Relaxed structures from a DFT study of the gas-phase ligand exchange GeCl4 + Al(CH3)3 → GeCl3CH3 + Al(CH3)2Cl

They can include metastable forms and fragments. Learned potentials proposed many of the starting structures.

A free molecule (1 C, 3 Cl, 1 Ge and 3 H atoms, singlet), relaxed in ωB97X-D3(BJ):
8
pbc="F F F"
C -0.891 -0.625 0.248
H -0.979 -1.436 -0.488
H -1.792 0.003 0.218
H -0.766 -1.047 1.254
Ge 0.64 0.45 -0.179
Cl 2.431 -0.7 -0.146
Cl 0.885 2.043 1.21
Cl 0.471 1.313 -2.117

The products' complex (1 Al, 3 C, 4 Cl, 1 Ge and 9 H atoms, singlet), relaxed in ωB97X-D3(BJ):
18
pbc="F F F"
Cl -0.72 -1.886 -0.982
Ge -0.756 -0.424 2.322
Cl -1.077 1.113 0.799
Cl -2.453 -1.675 2.279
Cl -0.846 0.705 4.122
Al -0.214 0.161 -1.393
C 1.676 0.58 -1.183
H 1.842 1.663 -1.056
H 2.238 0.27 -2.082
H 2.14 0.065 -0.326
C -1.441 1.122 -2.553
H -1.271 0.852 -3.609
H -1.315 2.215 -2.474
H -2.492 0.883 -2.322
C 0.938 -1.292 2.132
H 0.963 -1.85 1.189
H 1.06 -1.974 2.986
H 1.728 -0.528 2.152
